Relaxed structures: Fm-3m Ir2P(111) on Pnma GeSe(100)

4 cells of Ir2P(111) on 3 of GeSe(100), with [10-1] along [010]; the film is strained by +1.2% and −3.2% in the plane and +1.7% along its normal. The learned potential PET-MAD placed the film on the substrate, for up to three pairs of terminations. DFT then relaxed up to 6 Å on each side of the interface, with the rest of the substrate held and the rest of the film rigid, and the same atoms of each slab alone.

The interface (30 Ge, 32 Ir, 16 P and 30 Se atoms), relaxed in r2SCAN+rVV10:
108
Lattice="3.7854 0 0 0 13.7133 0 0 0 51.2" pbc="T T F"
Ge 2.833 2.819 6.556
Ge 2.833 7.39 6.556
Ge 2.833 11.962 6.556
Se 0.943 4.536 6.768
Se 0.943 9.107 6.768
Se 0.943 13.678 6.768
Se 2.837 2.262 9.029
Se 2.837 6.833 9.029
Se 2.837 11.404 9.029
Ge 0.944 0.552 9.245
Ge 0.944 5.123 9.245
Ge 0.944 9.694 9.245
Ge 2.839 4.04 12.072
Ge 2.839 8.611 12.072
Ge 2.839 13.182 12.072
Se 0.946 2.337 12.34
Se 0.946 6.908 12.34
Se 0.946 11.479 12.34
Se 2.839 0.052 14.569
Se 2.839 4.623 14.569
Se 2.839 9.194 14.569
Ge 0.946 1.754 14.836
Ge 0.946 6.325 14.836
Ge 0.946 10.896 14.836
Ge 2.839 2.817 17.524
Ge 2.839 7.388 17.524
Ge 2.839 11.959 17.524
Se 0.946 4.519 17.792
Se 0.946 9.091 17.792
Se 0.946 13.662 17.792
Se 2.839 2.234 20.021
Se 2.839 6.805 20.021
Se 2.839 11.376 20.021
Ge 0.946 0.531 20.289
Ge 0.946 5.103 20.289
Ge 0.946 9.674 20.289
Ge 2.839 4.04 22.977
Ge 2.839 8.611 22.977
Ge 2.839 13.182 22.977
Se 0.946 2.337 23.245
Se 0.946 6.908 23.245
Se 0.946 11.479 23.245
Se 2.839 0.052 25.473
Se 2.839 4.623 25.473
Se 2.839 9.194 25.473
Ge 0.946 1.754 25.741
Ge 0.946 6.325 25.741
Ge 0.946 10.896 25.741
Ge 2.625 7.329 28.382
Ge 2.904 11.867 28.38
Se 0.789 9.019 28.532
Ge 2.947 3.054 28.671
Se 1.029 13.587 28.734
Se 0.991 4.653 29.275
Se 2.827 11.222 30.827
Se 2.684 7.281 31.043
Se 3.02 2.035 31.054
Ge 1.113 0.284 31.224
Ge 0.868 9.454 31.152
Ge 0.268 5.234 31.738
Ir 3.498 3.275 33.131
Ir 1.691 6.451 33.298
Ir 3.703 9.926 33.448
Ir 1.669 13.3 33.456
P 3.555 0.732 34.214
P 1.669 4.199 34.201
P 3.672 7.64 34.2
P 1.738 11.034 34.247
Ir 1.654 1.96 34.888
Ir 3.604 5.349 34.987
Ir 1.775 8.732 35.017
Ir 3.573 12.192 35.067
Ir 3.567 0.784 36.583
Ir 1.713 4.138 36.594
Ir 3.634 7.561 36.617
Ir 1.697 10.975 36.632
P 1.686 1.873 37.429
P 3.612 5.274 37.432
P 1.723 8.688 37.453
P 3.586 12.13 37.453
Ir 3.592 2.994 38.243
Ir 1.723 6.392 38.239
Ir 1.688 13.276 38.217
Ir 3.599 9.825 38.252
Ir 1.707 1.793 39.866
Ir 3.6 5.221 39.866
Ir 1.707 8.649 39.866
Ir 3.6 12.078 39.866
P 3.6 2.928 40.673
P 1.707 6.356 40.673
P 3.6 9.784 40.673
P 1.707 13.213 40.673
Ir 3.601 0.622 41.509
Ir 1.708 4.051 41.509
Ir 3.601 7.479 41.509
Ir 1.708 10.907 41.509
Ir 3.601 2.85 43.063
Ir 1.708 6.278 43.063
Ir 3.601 9.707 43.063
Ir 1.708 13.135 43.063
P 3.6 0.536 43.985
P 1.707 3.964 43.985
P 3.6 7.392 43.985
P 1.707 10.821 43.985
Ir 1.708 1.683 44.663
Ir 3.601 5.112 44.663
Ir 1.708 8.54 44.663
Ir 3.601 11.968 44.663

The strained slab of Fm-3m Ir2P(111) alone (32 Ir and 16 P atoms), relaxed in r2SCAN+rVV10:
48
Lattice="3.7854 0 0 0 13.7133 0 0 0 25.6" pbc="T T F"
Ir 3.595 3.055 7.216
Ir 1.702 6.483 7.216
Ir 3.595 9.912 7.216
Ir 1.702 13.34 7.216
P 3.595 0.763 7.925
P 1.702 4.191 7.925
P 3.595 7.619 7.925
P 1.702 11.048 7.925
Ir 1.702 1.89 8.759
Ir 3.595 5.319 8.759
Ir 1.702 8.747 8.759
Ir 3.595 12.175 8.759
Ir 3.595 0.704 10.343
Ir 1.702 4.132 10.343
Ir 3.595 7.561 10.343
Ir 1.702 10.989 10.343
P 1.702 1.834 11.179
P 3.595 5.262 11.179
P 1.702 8.69 11.179
P 3.595 12.119 11.179
Ir 3.594 2.963 11.979
Ir 1.702 6.391 11.979
Ir 3.594 9.82 11.979
Ir 1.702 13.248 11.979
Ir 1.701 1.783 13.606
Ir 3.594 5.212 13.606
Ir 1.701 8.64 13.606
Ir 3.594 12.068 13.606
P 3.594 2.918 14.413
P 1.701 6.346 14.413
P 3.594 9.775 14.413
P 1.701 13.203 14.413
Ir 3.595 0.613 15.249
Ir 1.702 4.041 15.249
Ir 3.595 7.47 15.249
Ir 1.702 10.898 15.249
Ir 3.595 2.84 16.803
Ir 1.702 6.269 16.803
Ir 3.595 9.697 16.803
Ir 1.702 13.125 16.803
P 3.594 0.526 17.725
P 1.701 3.955 17.725
P 3.594 7.383 17.725
P 1.701 10.811 17.725
Ir 1.702 1.674 18.404
Ir 3.595 5.102 18.404
Ir 1.702 8.53 18.404
Ir 3.595 11.959 18.404
